Relaxed point defects in ZnAl2Te4 (P-421m)

Each is one defect in a periodic cell, named by the atoms that it adds and removes. Nearby atoms may have rearranged, and its site needn't be the most stable one. Unless it was free, the lattice is the bulk crystal's, which may come from another functional.

Te in place of one Al atom (Al15Te33Zn8, charge +1), relaxed in r2SCAN:
56
Lattice="0 0 11.9262 12.0826 0 0 0 12.0826 0" pbc="T T T"
Al 6.038 6.042 0.005
Al 0.002 12.079 0.004
Te 1.624 1.549 1.403
Te 7.628 1.587 1.399
Te 4.499 4.456 1.445
Te 7.593 7.664 1.403
Te 4.482 10.521 1.426
Te 10.498 10.542 1.445
Te 10.457 4.411 1.495
Te 1.721 7.763 1.555
Al 9.064 0.009 2.998
Zn 0.062 2.985 3.022
Al 6.051 3.025 2.998
Zn 9.03 6.1 3.021
Al 6.03 9.042 3.006
Al 3.005 12.07 3.005
Zn 3.029 5.997 3.057
Zn 12.038 9.073 3.058
Te 4.587 1.45 4.57
Te 10.606 1.446 4.561
Te 1.406 4.609 4.573
Te 7.49 4.565 4.562
Te 10.654 7.446 4.572
Te 4.6 7.508 4.586
Te 1.471 10.641 4.585
Te 7.492 10.623 4.57
Al 9.025 2.982 6.022
Al 2.965 3.075 5.965
Al 9.118 9.002 5.966
Al 3.072 9.112 6.026
Te 1.431 1.407 7.31
Te 4.648 4.622 7.29
Te 7.45 7.47 7.312
Te 10.663 10.689 7.289
Te 7.475 1.431 7.376
Te 10.674 4.633 7.422
Te 4.636 10.678 7.358
Te 1.438 7.478 7.457
Al 0.047 2.934 8.919
Zn 6.036 2.987 8.917
Al 3.095 5.959 8.928
Al 8.978 6.088 8.921
Zn 6.008 9.071 8.916
Al 12.001 9.135 8.928
Zn 3.033 12.051 8.918
Zn 9.029 12.074 8.918
Te 1.9 4.097 10.436
Te 10.142 7.94 10.438
Te 4.456 1.562 10.484
Te 10.534 1.574 10.503
Te 7.615 4.492 10.503
Te 4.438 7.573 10.507
Te 1.533 10.478 10.505
Te 7.606 10.489 10.483
Al 6.048 0.002 11.814
Te 0.051 6.09 11.912

Zn in place of one Te atom (Al16Te31Zn9, charge +2), loosely relaxed in r2SCAN:
56
Lattice="0 0 11.9262 12.0826 0 0 0 12.0826 0" pbc="T T T"
Al 12.076 0.021 0.033
Al 6.065 6.029 0.036
Al 0.005 6.047 0.108
Te 1.62 1.585 1.384
Te 7.621 1.582 1.403
Te 4.488 4.439 1.428
Te 10.497 4.456 1.392
Te 1.621 7.662 1.367
Te 7.627 7.662 1.382
Te 4.47 10.509 1.43
Te 10.485 10.53 1.429
Al 2.99 0.014 2.977
Al 6.038 3.012 3.01
Zn 12.064 3.042 2.965
Zn 2.922 6.008 2.96
Zn 9.083 6.022 2.964
Al 6.058 9.03 2.977
Zn 12.051 8.962 2.961
Al 9.053 12.08 3.008
Te 10.616 1.417 4.54
Te 7.46 4.575 4.54
Te 4.566 1.416 4.596
Te 1.4 4.605 4.556
Te 10.646 7.441 4.557
Te 4.629 7.489 4.567
Te 7.46 10.606 4.595
Te 1.453 10.666 4.569
Al 8.97 2.928 5.935
Al 2.969 3.104 5.943
Al 9.146 9.01 5.946
Al 3.045 9.082 5.862
Te 1.409 1.468 7.335
Te 4.614 4.641 7.319
Te 10.616 4.572 7.324
Te 7.51 7.452 7.343
Te 10.683 10.656 7.32
Te 7.437 1.393 7.365
Te 1.51 7.55 7.383
Zn 4.401 10.42 7.845
Zn 9.074 0.032 8.885
Zn 6.073 3.03 8.881
Al 12.048 3.007 8.936
Al 3.058 5.99 8.925
Al 9.052 6.003 8.937
Al 12.033 9.099 8.925
Zn 2.784 0.249 9.151
Zn 6.291 8.83 9.156
Te 4.512 1.564 10.466
Te 10.525 1.571 10.509
Te 1.552 4.472 10.489
Te 7.613 4.48 10.508
Te 4.424 7.592 10.525
Te 10.513 7.595 10.491
Te 1.556 10.461 10.524
Te 7.61 10.552 10.47
Al 6.034 12.075 11.898

Zn in place of one Te atom (Al16Te31Zn9, charge +4), relaxed in r2SCAN:
56
Lattice="0 0 11.9262 12.0826 0 0 0 12.0826 0" pbc="T T T"
Zn 9.141 3.083 0.015
Al 0.171 6.104 0.004
Al 6.075 6.077 0.062
Te 1.748 7.661 1.336
Te 4.543 4.43 1.401
Te 7.716 7.664 1.359
Te 4.562 10.462 1.449
Te 7.607 1.488 1.478
Te 10.645 4.6 1.492
Te 10.638 10.517 1.549
Zn 3.112 6.081 2.934
Al 6.109 3.141 3.009
Zn 9.049 6.149 3.042
Zn 0.195 8.892 3.018
Al 6.155 8.955 3.014
Al 9.16 12.056 3.06
Zn 11.841 3.361 3.423
Al 3.544 11.689 3.472
Te 10.684 1.399 4.639
Te 4.73 1.553 4.64
Te 7.558 4.597 4.588
Te 1.583 4.687 4.564
Te 4.702 7.449 4.581
Te 10.748 7.433 4.557
Te 1.541 10.597 4.634
Te 7.57 10.583 4.581
Al 9.022 2.941 6.035
Al 3.012 3.113 6.03
Al 3.197 9.049 6.049
Al 9.219 8.962 5.974
Te 10.724 4.607 7.311
Te 10.752 10.622 7.332
Te 1.495 1.441 7.354
Te 7.463 1.388 7.381
Te 4.697 4.62 7.37
Te 1.546 7.423 7.39
Te 7.581 7.449 7.372
Te 4.726 10.653 7.381
Zn 8.95 11.922 8.825
Zn 5.941 2.855 8.924
Al 0.161 3.093 8.854
Al 9.174 6.065 8.893
Al 0.07 9.028 8.885
Zn 6.139 9.061 8.942
Zn 3.135 12.081 8.904
Al 3.158 6.013 8.973
Te 10.585 1.558 10.328
Te 7.587 4.53 10.401
Te 1.674 4.426 10.544
Te 4.539 7.611 10.518
Te 10.592 7.603 10.51
Te 1.638 10.456 10.475
Te 4.415 1.543 10.61
Te 7.717 10.437 10.567
Al 11.786 11.71 11.556
Al 6.068 12.02 11.754

Zn in place of one Te atom (Al16Te31Zn9, charge -2), relaxed in r2SCAN:
56
Lattice="0 0 11.9262 12.0826 0 0 0 12.0826 0" pbc="T T T"
Al 12.073 6.041 0.052
Te 1.602 1.637 1.36
Te 7.611 1.58 1.414
Te 4.533 4.479 1.421
Te 10.517 4.484 1.444
Te 1.586 7.643 1.361
Te 7.669 7.653 1.367
Te 4.467 10.52 1.388
Te 10.513 10.584 1.423
Al 2.961 0.017 2.922
Al 6.045 9.012 2.923
Al 9.09 0.023 3.003
Zn 0.038 3.1 3.003
Al 6.058 3.062 3.004
Zn 3.002 6.081 2.965
Zn 9.142 6.086 3.009
Zn 0.037 9.066 2.973
Te 4.559 1.456 4.519
Te 4.625 7.539 4.491
Te 7.486 10.609 4.52
Te 1.497 10.68 4.498
Te 10.634 1.473 4.559
Te 7.507 4.605 4.56
Te 1.465 4.664 4.593
Te 10.701 7.523 4.597
Al 9.024 2.993 6.002
Al 2.98 3.08 5.99
Al 2.959 9.003 6.013
Al 9.112 9.033 5.992
Te 4.615 10.658 7.318
Te 7.469 1.45 7.359
Te 1.433 1.469 7.398
Te 4.63 4.551 7.365
Te 10.672 4.638 7.385
Te 7.506 7.482 7.402
Te 10.568 10.694 7.368
Zn 1.627 7.695 7.536
Al 2.862 6.017 8.746
Al 12.037 8.927 8.745
Zn 6.007 2.953 8.939
Zn 3.045 11.984 8.948
Zn 8.967 12.075 8.942
Al 0.004 3.004 8.983
Al 9.04 6.052 8.985
Zn 5.939 9.093 8.957
Te 4.44 1.548 10.516
Te 10.486 1.587 10.504
Te 7.611 4.454 10.502
Te 4.42 7.499 10.456
Te 1.449 10.47 10.454
Te 7.586 10.492 10.519
Te 1.566 4.404 10.572
Te 10.438 7.618 10.572
Al 6.027 12.078 11.832
Al 0.019 0.03 11.89
Al 6.062 6.073 11.894

Zn in place of one Te atom (Al16Te31Zn9, charge -4), relaxed in r2SCAN:
56
Lattice="0 0 11.9262 12.0826 0 0 0 12.0826 0" pbc="T T T"
Al 0.066 0.17 0.025
Al 0.057 5.814 0.213
Zn 1.449 1.782 1.12
Te 1.585 7.575 1.413
Te 7.628 7.668 1.363
Te 4.528 10.521 1.427
Te 10.473 10.562 1.373
Te 7.617 1.552 1.456
Te 4.562 4.49 1.532
Te 10.417 4.462 1.535
Al 2.965 0.535 2.492
Zn 0.286 2.91 2.839
Al 6.056 9.047 2.935
Zn 0.035 9.151 2.942
Al 9.151 0.012 3.014
Zn 9.079 6.113 2.985
Al 6.084 3.043 3.096
Zn 2.966 6.053 3.088
Te 1.551 10.946 4.217
Te 10.638 1.507 4.549
Te 10.684 7.521 4.503
Te 4.564 1.482 4.568
Te 7.512 4.628 4.617
Te 4.595 7.616 4.568
Te 7.535 10.591 4.551
Te 1.441 4.615 4.664
Al 3.01 9.412 5.768
Al 9.027 2.95 6.006
Al 3.022 3.115 6.039
Al 9.155 8.979 5.966
Te 1.525 7.735 7.102
Te 7.408 1.464 7.34
Te 10.655 10.654 7.305
Te 10.703 4.551 7.438
Te 7.555 7.463 7.427
Te 4.645 10.703 7.357
Te 1.479 1.485 7.479
Te 4.535 4.63 7.504
Al 0.07 9.062 8.784
Zn 8.943 12.034 8.833
Zn 5.974 2.977 8.966
Al 2.489 5.785 9.028
Al 9.085 5.989 8.979
Zn 5.872 8.991 8.979
Zn 3.046 11.993 9.018
Al 0.037 2.945 9.145
Te 10.368 1.482 10.413
Te 10.736 7.45 10.446
Te 7.611 10.418 10.432
Te 7.608 4.475 10.535
Te 4.338 7.444 10.475
Te 1.465 10.433 10.486
Te 4.51 1.489 10.585
Te 1.566 3.825 11.148
Al 6.008 6.078 11.913
Al 6.103 11.976 11.858

Zn in place of one Te atom (Al16Te31Zn9, charge +1, atomic moments summing to 0.5 μB), relaxed in r2SCAN:
56
Lattice="0 0 11.9262 12.0826 0 0 0 12.0826 0" pbc="T T T"
Al 12.058 0.003 0.024
Al 6.049 6.005 0.027
Al 12.075 6.029 0.08
Te 1.598 1.591 1.363
Te 7.642 1.601 1.449
Te 4.48 4.415 1.432
Te 10.491 4.447 1.385
Te 1.591 7.629 1.361
Te 7.627 7.634 1.371
Te 4.491 10.532 1.418
Te 10.465 10.519 1.428
Al 2.965 0.011 2.951
Al 6.036 3.025 3.03
Zn 12.066 3.047 2.961
Zn 2.927 6.008 2.956
Zn 9.088 6.021 2.961
Al 6.049 9.007 2.956
Zn 12.048 8.96 2.954
Al 9.071 12.076 3.023
Te 4.593 7.475 4.499
Te 1.408 10.652 4.482
Te 4.549 1.416 4.577
Te 10.627 1.427 4.563
Te 1.394 4.595 4.56
Te 7.467 4.587 4.567
Te 10.636 7.432 4.561
Te 7.466 10.587 4.574
Al 3.114 9.191 5.835
Al 8.971 2.929 5.957
Al 2.96 3.088 5.959
Al 9.128 8.994 5.964
Te 4.615 4.624 7.332
Te 10.615 4.574 7.332
Te 1.526 7.565 7.346
Te 10.665 10.653 7.334
Te 1.475 1.414 7.384
Te 7.435 1.391 7.367
Te 7.451 7.527 7.399
Zn 4.361 10.347 7.751
Zn 9.05 0.021 8.913
Zn 6.071 3.016 8.907
Al 12.072 2.985 8.925
Al 3.053 6.033 8.901
Al 9.023 6.033 8.924
Al 12.071 9.085 8.897
Zn 2.956 0.122 9.168
Zn 6.148 9.043 9.167
Te 4.528 1.611 10.541
Te 10.524 1.584 10.507
Te 1.558 4.483 10.465
Te 7.633 4.475 10.508
Te 10.526 7.594 10.468
Te 1.537 10.449 10.545
Te 4.426 7.564 10.551
Te 7.681 10.557 10.568
Al 6.078 0.022 11.904

Zn in place of one Te atom (Al16Te31Zn9, charge +3, atomic moments summing to 0.3 μB), relaxed in r2SCAN:
56
Lattice="0 0 11.9262 12.0826 0 0 0 12.0826 0" pbc="T T T"
Al 0.222 -0.001 0.119
Al 6.08 6.055 0.052
Te 4.541 4.424 1.406
Te 1.707 7.653 1.36
Te 7.696 7.658 1.366
Te 4.563 10.459 1.408
Te 10.624 10.532 1.428
Te 7.621 1.474 1.486
Te 10.626 4.587 1.477
Zn 3.097 6.078 2.936
Al 6.09 3.1 3.015
Zn 9.039 6.14 3.048
Zn 0.081 8.955 2.966
Al 6.133 8.979 3.012
Al 9.205 11.994 3.039
Al 3.314 11.81 3.234
Zn 11.877 3.301 3.347
Te 1.574 4.648 4.549
Te 10.694 1.386 4.621
Te 4.665 1.481 4.59
Te 7.545 4.571 4.58
Te 10.739 7.426 4.554
Te 4.689 7.461 4.575
Te 1.499 10.603 4.592
Te 7.575 10.58 4.579
Al 9.036 2.932 6.018
Al 3.001 3.074 6.029
Al 9.212 8.951 5.981
Al 3.182 9.088 6.01
Te 10.728 4.59 7.315
Te 10.735 10.623 7.341
Te 1.497 1.426 7.394
Te 7.477 1.389 7.381
Te 4.682 4.606 7.355
Te 7.57 7.448 7.389
Te 1.539 7.472 7.393
Te 4.719 10.665 7.366
Zn 5.949 2.858 8.919
Al 0.105 3.043 8.9
Al 3.134 6.009 8.947
Al 9.182 6.062 8.892
Al 0.082 9.095 8.932
Zn 6.096 9.073 8.945
Zn 8.985 11.948 8.868
Zn 3.126 12.032 8.954
Te 10.682 1.442 10.413
Te 7.607 4.51 10.398
Te 1.662 4.424 10.529
Te 4.528 7.576 10.514
Te 10.59 7.611 10.506
Te 1.648 10.472 10.522
Te 4.428 1.554 10.604
Te 7.702 10.431 10.554
Al 6.074 12.027 11.75
Zn 9.19 3.017 11.89
Al 0.162 6.1 11.92

Zn in place of one Te atom (Al16Te31Zn9, charge -1, atomic moments summing to 0.5 μB), relaxed in r2SCAN:
56
Lattice="0 0 11.9262 12.0826 0 0 0 12.0826 0" pbc="T T T"
Al 12.053 6.022 0.115
Te 1.597 1.626 1.356
Te 7.614 1.584 1.411
Te 4.51 4.47 1.414
Te 1.587 7.642 1.357
Te 7.657 7.648 1.358
Te 4.487 10.539 1.401
Te 10.501 10.562 1.415
Te 10.489 4.455 1.463
Al 2.98 0.037 2.927
Al 6.068 9.031 2.926
Al 9.093 0.022 2.996
Zn 0.029 3.078 3.013
Al 6.052 3.063 2.996
Zn 2.996 6.077 2.959
Zn 9.112 6.077 3.014
Zn 0.028 9.056 2.961
Te 4.553 1.485 4.537
Te 4.64 7.532 4.471
Te 7.514 10.606 4.536
Te 1.485 10.693 4.476
Te 10.634 1.451 4.572
Te 7.481 4.602 4.572
Te 1.444 4.677 4.583
Te 10.709 7.499 4.583
Al 3.02 9.066 5.916
Al 9.016 2.986 5.985
Al 2.953 3.106 5.988
Al 9.135 9.006 5.988
Te 4.635 10.684 7.284
Te 7.473 1.445 7.363
Te 1.429 1.472 7.39
Te 4.545 4.641 7.392
Te 10.661 4.633 7.377
Te 7.504 7.475 7.387
Te 10.667 10.601 7.391
Zn 1.697 7.756 7.461
Zn 5.991 2.979 8.92
Al 2.835 6.042 8.91
Al 12.066 8.885 8.909
Zn 5.952 9.105 8.911
Zn 3.058 12 8.912
Zn 9.003 12.043 8.921
Al 12.063 2.989 8.963
Al 9.019 6.031 8.966
Te 4.433 1.556 10.496
Te 10.487 1.564 10.497
Te 7.593 4.455 10.499
Te 4.415 7.561 10.473
Te 1.504 10.468 10.469
Te 7.582 10.485 10.498
Te 1.527 4.409 10.58
Te 10.439 7.578 10.583
Al 6.036 0.008 11.816
Al 0.01 0.012 11.9
Al 6.042 6.063 11.9

Al in place of one Te atom (Al17Te31Zn8, charge +1), relaxed in r2SCAN:
56
Lattice="0 0 11.9262 12.0826 0 0 0 12.0826 0" pbc="T T T"
Al 5.963 6.027 0.026
Al 6.077 11.947 0.02
Al 12.073 6.048 0.116
Al 2.362 1.268 0.691
Te 7.582 1.583 1.424
Te 10.469 4.416 1.384
Te 7.598 7.589 1.392
Te 1.592 7.654 1.365
Te 10.708 10.821 1.371
Te 4.418 4.396 1.452
Te 4.542 10.391 1.49
Al 3.171 0.135 2.896
Zn 0.033 9.145 2.922
Al 9.111 0.04 2.967
Al 6.033 3.049 3.042
Zn 9.09 6.045 2.974
Zn 2.973 6.093 2.955
Al 6.097 8.95 3.045
Zn 11.684 3.436 3.4
Te 10.688 7.528 4.452
Te 7.558 10.599 4.537
Te 1.529 10.763 4.451
Te 1.497 4.639 4.597
Te 7.457 4.622 4.564
Te 4.584 7.47 4.592
Te 4.657 1.462 4.657
Te 10.546 1.452 4.676
Al 3.073 9.192 5.908
Al 2.97 3.041 6.014
Al 9.156 8.974 5.957
Al 8.867 2.973 6.061
Te 10.565 4.649 7.317
Te 1.448 7.529 7.335
Te 10.652 10.643 7.341
Te 1.406 1.46 7.399
Te 4.567 4.626 7.405
Te 7.485 7.489 7.373
Te 4.642 10.673 7.351
Te 7.338 1.432 7.48
Al 12.01 3.043 8.88
Al 3 6.067 8.937
Al 12.013 9.044 8.911
Zn 2.946 11.923 8.9
Zn 8.977 12.039 8.925
Zn 5.974 3.079 9.018
Al 8.985 6.045 8.957
Zn 6.019 9.093 8.965
Te 10.42 1.655 10.405
Te 1.508 4.473 10.486
Te 4.415 7.599 10.519
Te 10.478 7.582 10.53
Te 1.482 10.428 10.492
Te 7.645 10.452 10.546
Te 7.577 4.483 10.569
Te 4.325 1.382 10.659
Al 0.137 0.304 11.714

Al in place of one Te atom (Al17Te31Zn8, charge +3), relaxed in r2SCAN:
56
Lattice="0 0 11.9262 12.0826 0 0 0 12.0826 0" pbc="T T T"
Al 6.018 5.995 0.087
Al 12.072 6.032 0.088
Al 12.042 12.059 0.084
Te 7.619 7.669 1.347
Te 7.587 1.542 1.351
Te 1.626 1.579 1.35
Te 4.414 4.406 1.426
Te 10.487 4.445 1.381
Te 1.593 7.636 1.379
Te 4.432 10.474 1.439
Te 10.451 10.456 1.425
Zn 0.014 3.069 2.939
Zn 9.111 6.057 2.935
Al 2.98 0.028 2.975
Al 6.006 2.998 2.956
Zn 2.928 6.049 3.011
Zn 0.007 8.97 3.012
Al 6.07 9.022 2.975
Al 9.042 12.045 2.956
Te 10.611 1.391 4.472
Te 7.433 4.571 4.469
Te 4.567 1.438 4.581
Te 1.375 4.628 4.57
Te 10.669 7.413 4.569
Te 4.639 7.555 4.588
Te 7.481 10.608 4.583
Te 1.515 10.679 4.589
Al 8.934 2.895 5.783
Al 2.956 3.117 5.925
Al 9.16 8.996 5.924
Al 3.275 9.316 5.994
Te 1.327 1.487 7.271
Te 10.534 4.488 7.282
Te 4.6 4.675 7.284
Te 7.534 7.361 7.268
Te 10.716 10.642 7.283
Te 7.444 1.405 7.418
Te 1.651 7.691 7.363
Al 5.409 11.462 8.17
Zn 9.211 0.032 8.848
Zn 6.073 3.17 8.849
Al 12.001 3.001 8.909
Al 3.026 6.006 8.907
Al 9.049 5.958 8.909
Al 12.051 9.07 8.906
Zn 2.445 0.259 9.208
Zn 6.314 8.446 9.225
Te 4.545 1.396 10.227
Te 7.411 10.592 10.203
Te 1.52 4.462 10.444
Te 10.505 7.565 10.443
Te 10.513 1.554 10.532
Te 7.599 4.471 10.532
Te 4.365 7.535 10.603
Te 1.501 10.41 10.596
Al 5.974 12.018 11.921

Al in place of one Te atom (Al17Te31Zn8, charge +5), loosely relaxed in r2SCAN:
56
Lattice="0 0 11.9262 12.0826 0 0 0 12.0826 0" pbc="T T T"
Al 6.001 5.982 0.117
Al 12.025 12.043 0.116
Te 7.613 1.578 1.324
Te 4.404 4.289 1.33
Te 1.547 7.583 1.298
Te 10.321 10.449 1.318
Te 4.483 10.523 1.325
Te 10.465 4.421 1.371
Te 1.593 1.508 1.46
Te 7.553 7.629 1.461
Zn 2.637 5.674 2.722
Zn 11.705 8.673 2.695
Al 6.009 2.991 2.937
Al 9.029 12.055 2.931
Al 3.144 0.04 2.963
Zn 12.053 3.073 2.967
Zn 9.117 6.004 2.97
Al 6.083 9.182 2.96
Te 10.619 1.355 4.455
Te 7.402 4.572 4.461
Te 4.626 1.458 4.616
Te 1.31 4.624 4.638
Te 10.67 7.357 4.63
Te 4.18 8.18 4.609
Te 2.145 10.22 4.615
Te 7.499 10.667 4.612
Al 8.915 2.865 5.733
Al 2.967 3.12 5.927
Al 9.163 9.01 5.924
Al 3.778 9.807 6.862
Te 1.334 1.442 7.211
Te 4.587 4.733 7.24
Te 7.479 7.383 7.209
Te 10.777 10.628 7.239
Te 10.489 4.447 7.251
Te 7.46 1.415 7.462
Te 1.87 7.9 7.488
Al 5.562 11.593 8.264
Zn 9.315 0.031 8.831
Zn 6.069 3.264 8.828
Al 11.974 2.958 8.855
Al 8.995 5.935 8.851
Al 3.04 6.009 8.943
Al 12.058 9.077 8.938
Zn 2.279 0.312 9.295
Zn 6.343 8.331 9.288
Te 4.55 1.342 10.09
Te 7.395 10.59 10.093
Te 1.498 4.417 10.388
Te 10.459 7.54 10.381
Te 7.597 4.482 10.546
Te 10.524 1.561 10.554
Te 4.362 7.524 10.667
Te 1.484 10.402 10.665
Al 6.036 12.077 11.85
Al 12.009 5.97 11.912

Al in place of one Te atom (Al17Te31Zn8, charge -1), relaxed in r2SCAN:
56
Lattice="0 0 11.9262 12.0826 0 0 0 12.0826 0" pbc="T T T"
Al 12.081 6.05 0.071
Te 1.6 1.626 1.37
Te 7.615 1.582 1.408
Te 4.515 4.465 1.422
Te 10.521 4.486 1.443
Te 7.654 7.649 1.374
Te 1.598 7.655 1.359
Te 4.477 10.529 1.392
Te 10.495 10.567 1.421
Al 2.982 0.029 2.924
Al 6.057 9.03 2.926
Al 9.09 0.028 3
Zn 0.033 3.106 3.013
Al 6.063 3.062 2.999
Zn 2.996 6.073 2.954
Zn 9.145 6.08 3.012
Zn 0.026 9.061 2.956
Te 4.563 1.466 4.526
Te 4.64 7.521 4.48
Te 7.494 10.609 4.527
Te 1.477 10.697 4.482
Te 10.636 1.472 4.561
Te 7.506 4.607 4.56
Te 1.469 4.679 4.607
Te 10.715 7.524 4.604
Al 3.007 9.056 5.892
Al 9.014 2.983 5.994
Al 2.98 3.084 5.991
Al 9.117 9.032 5.991
Te 4.59 10.639 7.309
Te 7.465 1.446 7.37
Te 1.433 1.47 7.391
Te 4.647 4.558 7.361
Te 10.66 4.628 7.39
Te 7.508 7.48 7.392
Te 10.577 10.706 7.367
Al 1.622 7.68 7.503
Al 2.937 5.952 8.821
Al 11.977 8.995 8.818
Zn 5.951 9.087 8.933
Zn 3.037 11.995 8.934
Zn 6.01 2.944 8.956
Al 12.075 2.991 8.975
Al 9.026 6.042 8.978
Zn 8.962 12.077 8.959
Te 4.424 1.542 10.513
Te 10.488 1.581 10.514
Te 7.608 4.457 10.511
Te 4.42 7.519 10.46
Te 1.461 10.469 10.461
Te 7.576 10.477 10.513
Te 1.555 4.409 10.564
Te 10.442 7.608 10.564
Al 6.033 0.001 11.823
Al 0.006 0.021 11.909
Al 6.05 6.058 11.908

Al in place of one Te atom (Al17Te31Zn8, charge -3), loosely relaxed in r2SCAN:
56
Lattice="0 0 11.9262 12.0826 0 0 0 12.0826 0" pbc="T T T"
Al 12.08 6.05 0.039
Te 1.62 1.604 1.369
Te 7.615 1.585 1.448
Te 4.535 4.515 1.426
Te 10.508 4.48 1.41
Te 1.589 7.64 1.385
Te 7.637 7.672 1.367
Te 10.548 10.583 1.427
Te 4.497 10.549 1.457
Zn 12.071 3.041 2.957
Al 6.026 3.066 3.014
Zn 9.076 6.045 2.958
Zn 3.038 6.136 3.012
Al 6.011 8.973 3.011
Zn 0.086 9.087 3.015
Al 2.923 12.063 3.013
Al 9.096 12.077 3.012
Te 1.454 4.603 4.505
Te 10.631 7.513 4.512
Te 10.622 1.443 4.574
Te 4.533 1.49 4.557
Te 7.478 4.594 4.573
Te 4.567 7.559 4.608
Te 1.513 10.615 4.61
Te 7.516 10.586 4.555
Al 8.962 2.931 6.004
Al 2.991 3.155 6.034
Al 9.178 9.047 6.037
Al 2.724 8.769 6.484
Al 0.933 6.981 6.818
Te 10.636 4.604 7.333
Te 7.421 1.391 7.39
Te 1.469 1.508 7.423
Te 4.556 4.681 7.424
Te 7.531 7.525 7.427
Te 4.552 10.602 7.35
Te 10.709 10.61 7.424
Al 2.703 6.513 8.592
Al 0.456 8.754 8.587
Zn 5.992 3.034 8.908
Zn 9.059 12.045 8.909
Al 0.056 3.077 8.983
Al 9.106 6.107 8.981
Zn 5.983 9.155 8.999
Zn 3.099 12.037 8.992
Te 4.478 1.607 10.544
Te 10.529 1.613 10.477
Te 7.647 4.497 10.478
Te 1.612 4.573 10.47
Te 4.449 7.595 10.491
Te 10.603 7.662 10.468
Te 1.538 10.5 10.481
Te 7.637 10.533 10.55
Al 0.038 0.027 11.864
Al 6.039 0.012 11.854
Al 6.06 6.089 11.864

Al in place of one Te atom (Al17Te31Zn8, charge +2, atomic moments summing to 0.5 μB), relaxed in r2SCAN:
56
Lattice="0 0 11.9262 12.0826 0 0 0 12.0826 0" pbc="T T T"
Al 5.951 6.011 0.013
Al 6.093 11.972 0.005
Al 12.071 6.044 0.122
Al 2.463 1.347 0.652
Te 7.6 1.592 1.41
Te 10.454 4.426 1.39
Te 7.562 7.597 1.385
Te 1.599 7.652 1.361
Te 10.703 10.79 1.404
Te 4.399 4.371 1.455
Te 4.523 10.418 1.458
Al 3.166 0.06 2.95
Zn 0.037 9.088 2.942
Al 9.095 0.05 2.979
Al 6.055 3.055 3.025
Zn 2.951 6.078 2.957
Zn 9.075 6.066 2.969
Al 6.08 8.96 3.051
Zn 11.67 3.44 3.402
Te 10.676 7.512 4.475
Te 7.549 10.606 4.538
Te 1.499 10.755 4.468
Te 4.655 1.465 4.633
Te 1.481 4.643 4.606
Te 7.45 4.635 4.561
Te 4.567 7.474 4.579
Te 10.541 1.454 4.679
Al 3.074 9.18 5.927
Al 2.965 3.053 6.016
Al 9.149 8.978 5.963
Al 8.872 2.991 6.053
Te 10.572 4.655 7.324
Te 4.652 10.678 7.343
Te 10.655 10.652 7.343
Te 1.403 1.455 7.377
Te 4.568 4.642 7.389
Te 1.436 7.54 7.357
Te 7.481 7.49 7.374
Te 7.346 1.437 7.483
Al 12.023 3.042 8.867
Al 2.999 6.061 8.943
Al 12.004 9.059 8.929
Zn 2.948 11.935 8.865
Zn 8.991 12.021 8.936
Zn 5.987 3.114 8.991
Al 8.988 6.052 8.959
Zn 6.017 9.08 8.959
Te 10.458 1.649 10.426
Te 1.509 4.453 10.495
Te 4.413 7.597 10.517
Te 10.48 7.586 10.541
Te 1.525 10.443 10.502
Te 7.648 10.451 10.547
Te 4.352 1.397 10.608
Te 7.588 4.477 10.568
Al 0.105 0.211 11.742

Al in place of one Te atom (Al17Te31Zn8, charge +4, atomic moments summing to 0.6 μB), loosely relaxed in r2SCAN:
56
Lattice="0 0 11.9262 12.0826 0 0 0 12.0826 0" pbc="T T T"
Al 6.014 5.989 0.115
Al 12.059 6.015 0.052
Al 12.032 12.055 0.115
Te 7.558 1.521 1.308
Te 1.625 1.572 1.374
Te 4.398 4.406 1.434
Te 10.479 4.433 1.356
Te 1.587 7.629 1.361
Te 7.615 7.662 1.375
Te 10.442 10.443 1.43
Te 4.428 10.467 1.428
Al 5.999 2.985 2.936
Zn 0.01 3.095 2.932
Zn 9.139 6.044 2.932
Al 9.022 12.043 2.934
Al 3.016 0.044 2.989
Zn 2.857 5.987 2.991
Zn 12.017 8.895 2.981
Al 6.088 9.056 2.987
Te 10.611 1.382 4.43
Te 7.425 4.567 4.433
Te 4.583 1.45 4.599
Te 1.34 4.638 4.607
Te 10.679 7.38 4.607
Te 4.451 7.814 4.622
Te 1.776 10.486 4.624
Te 7.491 10.625 4.599
Al 8.92 2.876 5.747
Al 2.96 3.13 5.923
Al 9.171 9.002 5.922
Al 3.638 9.674 6.489
Te 1.299 1.483 7.217
Te 7.524 7.343 7.219
Te 10.5 4.459 7.267
Te 4.596 4.705 7.26
Te 10.75 10.637 7.258
Te 7.437 1.389 7.417
Te 1.801 7.84 7.404
Al 5.461 11.495 8.131
Zn 9.252 0.023 8.837
Zn 6.063 3.203 8.835
Al 11.969 2.981 8.888
Al 9.02 5.926 8.888
Al 3.025 6.022 8.913
Al 12.065 9.064 8.91
Zn 2.258 0.297 9.252
Zn 6.338 8.304 9.253
Te 4.531 1.286 10.06
Te 7.335 10.572 10.066
Te 1.507 4.445 10.406
Te 10.49 7.544 10.403
Te 10.5 1.546 10.546
Te 7.585 4.455 10.545
Te 4.358 7.522 10.643
Te 1.479 10.397 10.642
Al 5.948 11.99 11.871
